Relaxed structures: AuGa2 on BAs(110)

The contact is strained to fit the semiconductor's face, in one or more orientations, and the learned potential PET-MAD chose the terminations. DFT then relaxed each cell, with the semiconductor's middle held.

A periodic cell with two interfaces (As39Au10B37Ga23), relaxed in r2SCAN:
109
Lattice="3.3845 4.7864 0 -6.769 4.7864 0 -0.6692 2.1127 34.8228" pbc="T T T"
B -1.692 2.393 0
B 1.692 2.393 0
As -3.385 3.59 0
As 0 3.59 0
B -1.692 7.18 0
As -3.385 8.376 0
B -3.385 4.786 1.692
B 0 4.786 1.692
As -5.077 5.983 1.692
As -1.692 5.983 1.692
As 1.692 5.983 1.692
B -3.385 9.573 1.692
B -1.692 2.393 3.385
As -3.385 3.59 3.385
As 0 3.59 3.385
B -5.077 7.18 3.385
B -1.692 7.18 3.385
As -3.385 8.376 3.385
B -3.384 9.593 5.041
B -3.367 4.779 5.086
B -0.005 4.793 5.073
As -5.063 5.976 5.059
As -1.683 5.99 5.092
As 1.689 5.978 5.084
As -0.005 3.571 6.739
B -5.065 7.231 6.7
As -3.38 8.413 6.701
B -1.67 2.364 6.795
As -3.346 3.579 6.801
B -1.688 7.218 6.761
As -5.057 5.983 8.334
B -3.378 4.851 8.43
B -3.298 9.569 8.389
As 1.894 6.041 8.604
As -1.863 6.223 8.588
Ga -0.026 4.706 8.966
Ga -2.763 8.224 9.913
Ga -1.104 2.985 10.383
Au -3.491 4.003 10.494
Ga -5.013 6.212 10.78
Au -3.602 7.748 12.288
Ga 2.427 5.473 12.376
Ga 0.497 2.883 12.593
Ga -2.728 5.26 12.632
Ga -1.038 7.759 12.623
Au -0.124 5.37 12.74
Ga -4.412 6.647 14.622
Ga -2.881 8.851 14.664
Au -3.687 4.159 14.825
Au -0.216 1.749 14.891
Ga -1.074 4.202 14.922
Ga 0.608 6.526 14.99
Au -3.755 7.748 16.935
Ga -2.845 5.345 17.005
Au -0.266 5.383 17.103
Ga -1.205 7.906 17.132
Ga 0.447 2.833 17.34
Ga 2.37 5.446 17.285
Ga -1.095 4.153 19.23
Ga 0.487 6.776 19.171
Au -3.814 4.5 19.275
Ga -4.423 7.135 19.433
Au -0.321 1.704 19.841
Ga -2.602 8.925 20.589
Ga 1.487 4.553 20.769
Au -0.779 5.812 21.159
Ga -3.35 5.51 21.595
Ga -0.69 2.056 22.415
As -2.582 3.481 22.893
As -5.571 8.172 22.926
B -0.758 6.965 23.002
As -2.397 8.133 23.026
B -3.999 6.892 23.057
As -0.683 5.701 24.649
B -2.38 4.519 24.696
B 1.025 4.514 24.67
As -4.067 5.729 24.742
B -2.375 9.334 24.707
As -4.07 10.488 24.663
B -0.682 2.129 26.351
As -2.371 3.31 26.359
B -4.064 6.92 26.405
B -0.676 6.897 26.358
As -5.759 8.103 26.359
As -2.364 8.102 26.372
As -4.059 10.492 28.045
B -2.368 4.507 28.055
B 1.013 4.511 28.052
As -4.058 5.71 28.074
As -0.675 5.706 28.053
B -2.365 9.298 28.062
B -0.673 2.113 29.744
As -2.363 3.311 29.745
B -0.674 6.9 29.747
As -5.749 8.098 29.745
As -2.364 8.099 29.75
B -4.057 6.901 29.758
B -2.362 4.506 31.438
B 1.023 4.506 31.438
As -4.054 5.702 31.438
As -0.669 5.702 31.438
B -2.362 9.292 31.438
As -4.054 10.489 31.438
B -0.669 2.113 33.131
As -2.362 3.309 33.131
B -4.054 6.899 33.131
B -0.669 6.899 33.131
As -5.746 8.096 33.131
As -2.362 8.096 33.131
